Relaxed point defects in Be2Cu3B3Te8 (P-4)

Each is one defect in a periodic cell, named by the atoms that it adds and removes. Nearby atoms may have rearranged, and its site needn't be the most stable one. Unless it was free, the lattice is the bulk crystal's, which may come from another functional.

One interstitial H atom (B12Be8Cu12HTe32, charge +1), loosely relaxed in r2SCAN+rVV10:
65
Lattice="-11.2992 0 0 0 -11.2992 0 -5.6496 -5.6496 10.8422" pbc="T T T"
Be -5.643 -11.291 0.004
Be -11.291 -5.652 0.004
Be -2.821 -2.833 0.014
Te -9.741 -9.979 1.366
Te -4.101 -9.963 1.389
Te -7.197 -6.968 1.381
Te -1.557 -6.967 1.376
Te -9.744 -4.313 1.373
Te -4.107 -4.327 1.388
Te -7.192 -1.329 1.378
Te -1.557 -1.316 1.383
B -8.492 -11.327 2.738
Cu -11.321 -8.503 2.67
Cu -5.664 -8.466 2.732
B -8.469 -5.643 2.743
Cu -11.315 -2.832 2.694
Cu -5.656 -2.831 2.718
B -2.826 -11.297 2.757
B -2.827 -5.65 2.76
Te -9.952 -6.874 4.04
Te -9.886 -12.566 4.068
Te -4.231 -12.555 4.08
Te -7.047 -10.13 4.069
Te -12.727 -10.042 4.078
Te -4.23 -6.895 4.095
Te -12.723 -4.4 4.082
Te -7.076 -4.406 4.086
H -7.609 -7.625 4.512
Cu -8.487 -8.456 5.343
Cu -14.095 -14.094 5.412
B -11.282 -11.288 5.386
Cu -2.827 -8.474 5.413
B -5.636 -5.638 5.431
Cu -8.47 -2.817 5.398
B -5.63 -11.337 5.465
B -11.325 -5.634 5.467
Te -10.025 -9.85 6.745
Te -4.385 -4.203 6.749
Te -6.887 -12.754 6.768
Te -12.503 -12.71 6.753
Te -4.406 -9.867 6.766
Te -12.546 -7.091 6.761
Te -6.868 -7.066 6.796
Te -10.052 -4.202 6.755
B -11.296 -14.129 8.108
B -5.637 -14.139 8.107
Cu -14.125 -11.314 8.091
Cu -8.472 -11.305 8.088
B -11.272 -8.455 8.097
B -5.642 -8.509 8.128
Cu -14.133 -5.658 8.096
Cu -8.487 -5.643 8.098
Te -12.615 -9.763 9.429
Te -12.638 -15.412 9.458
Te -6.977 -15.414 9.462
Te -15.616 -12.847 9.461
Te -9.957 -12.843 9.451
Te -6.993 -9.773 9.469
Te -15.605 -7.207 9.46
Te -9.95 -7.188 9.468
Be -14.116 -14.124 10.839
Be -8.472 -14.131 10.841
Be -11.286 -11.298 10.833
Be -14.096 -8.487 10.834
Be -16.946 -5.663 10.841

One interstitial H atom (B12Be8Cu12HTe32, charge -1), loosely relaxed in r2SCAN+rVV10:
65
Lattice="-11.2992 0 0 0 -11.2992 0 -5.6496 -5.6496 10.8422" pbc="T T T"
Te -9.784 -9.983 1.302
Te -4.08 -10.021 1.346
Te -4.084 -4.339 1.339
Te -7.156 -1.315 1.316
Te -7.179 -6.996 1.373
Te -1.553 -6.963 1.355
Te -9.692 -4.324 1.352
Te -1.529 -1.351 1.368
Cu -11.327 -8.465 2.641
Cu -5.647 -2.844 2.623
B -2.811 -11.326 2.746
Cu -5.611 -8.503 2.668
B -8.452 -5.664 2.745
B -2.811 -5.647 2.718
Cu -11.259 -2.848 2.681
B -9.084 -10.643 3.356
Te -4.234 -12.583 4.045
H -9.721 -9.87 3.993
Te -4.211 -6.904 4.047
Te -9.936 -12.541 4.134
Te -12.711 -10.085 4.07
Te -7.022 -10.021 4.118
Te -9.855 -6.929 4.066
Te -12.703 -4.413 4.052
Te -7.044 -4.406 4.053
B -5.631 -11.328 5.414
Cu -2.814 -8.487 5.376
B -11.285 -5.681 5.394
B -5.615 -5.651 5.402
Cu -8.462 -2.836 5.38
Cu -2.826 -2.843 5.372
B -11.358 -11.38 5.487
Cu -8.423 -8.426 5.496
Te -6.876 -12.756 6.743
Te -4.38 -9.888 6.739
Te -12.526 -7.108 6.737
Te -10.053 -4.232 6.725
Te -12.596 -12.777 6.79
Te -10.052 -9.905 6.763
Te -6.833 -7.043 6.777
Te -4.374 -4.231 6.751
B -11.302 -14.163 8.091
B -5.629 -14.147 8.09
Cu -14.145 -11.319 8.114
Cu -8.46 -11.326 8.102
B -11.267 -8.512 8.084
B -5.604 -8.487 8.085
Cu -14.109 -5.676 8.104
Cu -8.474 -5.649 8.072
Te -6.97 -15.432 9.441
Te -9.947 -12.89 9.441
Te -12.597 -9.814 9.418
Te -6.942 -9.783 9.435
Te -9.902 -7.24 9.402
Te -12.59 -15.457 9.463
Te -15.6 -12.873 9.463
Te -15.562 -7.252 9.462
Be -14.088 -14.162 10.835
Be -8.45 -14.159 10.838
Be -16.911 -11.307 10.84
Be -11.272 -11.334 10.816
Be -13.974 -8.495 10.835
Be -8.436 -8.509 10.815
Be -11.258 -5.786 10.813
Be -16.928 -5.701 10.808

One interstitial H atom (B12Be8Cu12HTe32, charge -3), loosely relaxed in r2SCAN+rVV10:
65
Lattice="-11.2992 0 0 0 -11.2992 0 -5.6496 -5.6496 10.8422" pbc="T T T"
Be -11.255 -5.612 0
Be -5.635 -5.617 0.008
Be -6.064 -10.614 0.639
Te -7.143 -6.934 1.337
Te -1.399 -1.374 1.262
Te -9.732 -9.985 1.388
Te -3.842 -9.971 1.383
H -6.884 -9.788 1.381
Te -1.496 -6.939 1.37
Te -9.703 -4.295 1.378
Te -4.061 -4.303 1.358
Te -7.183 -1.324 1.434
Cu -5.866 -8.917 2.431
B -2.619 -11.389 2.69
Cu -11.247 -8.452 2.711
B -8.395 -5.629 2.735
Cu -11.316 -2.898 2.723
Cu -5.562 -2.8 2.739
B -8.521 -11.373 2.817
B -2.829 -5.676 2.751
Te -12.641 -10.069 4.05
Te -4.288 -6.964 3.991
Te -9.925 -12.617 4.101
Te -4.22 -12.398 4.06
Te -9.865 -6.823 4.067
Te -12.762 -4.421 4.106
Te -7.022 -4.372 4.072
Te -7.155 -10.137 4.207
Cu -2.864 -14.057 5.339
Cu -2.888 -8.555 5.317
B -11.28 -11.312 5.426
Cu -8.515 -8.426 5.412
B -5.609 -5.675 5.389
Cu -8.513 -2.901 5.416
B -11.359 -5.698 5.466
B -5.771 -11.416 5.565
Te -12.547 -12.729 6.736
Te -4.445 -9.895 6.743
Te -12.639 -7.153 6.728
Te -6.875 -7.074 6.748
Te -4.399 -4.198 6.714
Te -10.063 -9.866 6.759
Te -10.087 -4.247 6.776
Te -7.061 -12.791 6.865
B -11.295 -14.118 8.085
B -5.68 -14.138 8.091
Cu -14.136 -11.304 8.092
B -11.307 -8.485 8.088
B -5.61 -8.48 8.08
Cu -14.123 -5.651 8.058
Cu -8.507 -5.7 8.125
Cu -8.525 -11.264 8.185
Te -12.665 -15.382 9.394
Te -6.965 -15.436 9.442
Te -12.63 -9.771 9.447
Te -15.57 -7.195 9.427
Te -9.987 -12.851 9.494
Te -15.641 -12.836 9.459
Te -6.948 -9.752 9.455
Te -10.036 -7.206 9.47
Be -14.108 -14.102 10.821
Be -8.386 -14.086 10.806
Be -14.075 -8.453 10.836
Be -8.459 -8.447 10.764
Be -16.885 -5.656 10.809

One interstitial H atom (B12Be8Cu12HTe32, charge -2, atomic moments summing to 0.5 μB), loosely relaxed in r2SCAN+rVV10:
65
Lattice="-11.2992 0 0 0 -11.2992 0 -5.6496 -5.6496 10.8422" pbc="T T T"
Te -9.767 -9.972 1.31
Te -4.068 -10.03 1.342
Te -7.123 -6.997 1.34
Te -4.074 -4.326 1.349
Te -1.48 -1.353 1.337
Te -7.151 -1.315 1.308
Te -1.545 -6.959 1.353
Te -9.68 -4.328 1.357
Cu -11.322 -8.465 2.645
Cu -5.645 -2.837 2.632
B -2.788 -11.348 2.724
Cu -5.6 -8.525 2.68
B -8.424 -5.688 2.722
B -2.811 -5.654 2.724
Cu -11.255 -2.871 2.695
B -9.082 -10.644 3.366
Te -4.23 -12.554 4.033
H -9.731 -9.876 3.996
Te -9.856 -6.899 4.045
Te -7.044 -4.41 4.044
Te -9.935 -12.548 4.139
Te -12.712 -10.091 4.063
Te -7.028 -10.029 4.137
Te -4.213 -6.909 4.057
Te -12.706 -4.433 4.068
Cu -2.829 -8.511 5.375
B -11.302 -5.712 5.435
B -5.621 -5.65 5.404
Cu -8.474 -2.864 5.382
Cu -2.827 -2.831 5.352
B -11.358 -11.378 5.484
B -5.653 -11.357 5.452
Cu -8.43 -8.405 5.478
Te -4.391 -9.877 6.741
Te -10.066 -4.221 6.73
Te -4.38 -4.213 6.737
Te -12.597 -12.773 6.788
Te -6.938 -12.777 6.763
Te -10.06 -9.887 6.752
Te -12.587 -7.13 6.757
Te -6.832 -7.047 6.78
B -11.29 -14.15 8.093
B -5.659 -14.149 8.089
Cu -14.151 -11.316 8.111
Cu -8.477 -11.308 8.098
B -11.294 -8.512 8.084
B -5.586 -8.478 8.092
Cu -14.125 -5.656 8.097
Cu -8.474 -5.641 8.067
Te -9.944 -12.875 9.441
Te -12.597 -9.822 9.426
Te -6.943 -9.782 9.428
Te -9.902 -7.242 9.393
Te -12.59 -15.455 9.454
Te -6.972 -15.436 9.455
Te -15.606 -12.877 9.458
Te -15.557 -7.235 9.465
Be -14.072 -14.151 10.833
Be -8.454 -14.152 10.838
Be -16.901 -11.299 10.837
Be -11.248 -11.324 10.82
Be -13.978 -8.495 10.831
Be -8.423 -8.501 10.813
Be -11.252 -5.784 10.805
Be -16.907 -5.693 10.813

One interstitial H atom (B12Be8Cu12HTe32, atomic moments summing to 0.7 μB), loosely relaxed in r2SCAN+rVV10:
65
Lattice="-11.2992 0 0 0 -11.2992 0 -5.6496 -5.6496 10.8422" pbc="T T T"
Be -11.3 -11.309 0.021
Be -5.651 -11.277 0.037
Be -8.485 -8.493 0.004
Be -2.865 -8.476 0.037
Be -0.015 -5.651 0.001
Be -2.832 -2.832 0.01
Te -7.245 -6.912 1.316
Te -9.741 -10 1.405
Te -1.56 -6.976 1.392
Te -9.771 -4.294 1.352
Te -4.105 -4.33 1.387
Te -7.202 -1.37 1.359
Te -1.596 -1.295 1.382
Te -4.187 -9.895 1.478
B -8.518 -11.425 2.742
Cu -11.318 -8.497 2.711
B -8.5 -5.611 2.723
Cu -11.355 -2.829 2.675
Cu -5.656 -2.843 2.724
B -2.865 -11.279 2.772
B -2.821 -5.649 2.767
Cu -5.928 -8.328 2.952
Te -9.914 -6.868 4.042
Te -9.928 -12.621 4.082
Te -4.202 -12.604 4.099
Te -7.093 -10.287 4.105
Te -12.733 -10.058 4.092
H -7.024 -7.615 4.052
Te -4.213 -6.878 4.119
Te -12.727 -4.396 4.084
Te -7.07 -4.42 4.093
Cu -8.165 -8.276 5.127
B -11.275 -11.294 5.422
Cu -2.827 -8.488 5.426
B -11.315 -5.648 5.43
Cu -8.479 -2.85 5.412
Cu -14.084 -14.126 5.457
B -5.621 -11.413 5.463
B -5.624 -5.628 5.474
Te -9.996 -9.778 6.654
Te -6.9 -12.781 6.785
Te -12.512 -12.716 6.774
Te -4.429 -9.887 6.754
Te -12.547 -7.083 6.759
Te -6.863 -7.039 6.832
Te -10.064 -4.227 6.771
Te -4.403 -4.188 6.792
Cu -8.499 -11.266 8.037
B -11.296 -14.131 8.115
B -5.675 -14.146 8.149
Cu -14.141 -11.313 8.099
B -11.271 -8.472 8.072
B -5.642 -8.492 8.127
Cu -14.133 -5.658 8.101
Cu -8.507 -5.654 8.142
Te -9.951 -12.827 9.436
Te -12.612 -9.771 9.413
Te -12.641 -15.413 9.467
Te -7.01 -15.424 9.507
Te -15.629 -12.851 9.475
Te -7.004 -9.765 9.458
Te -15.607 -7.203 9.47
Te -9.981 -7.195 9.486
Be -11.287 -11.288 10.809
Be -14.101 -8.507 10.805
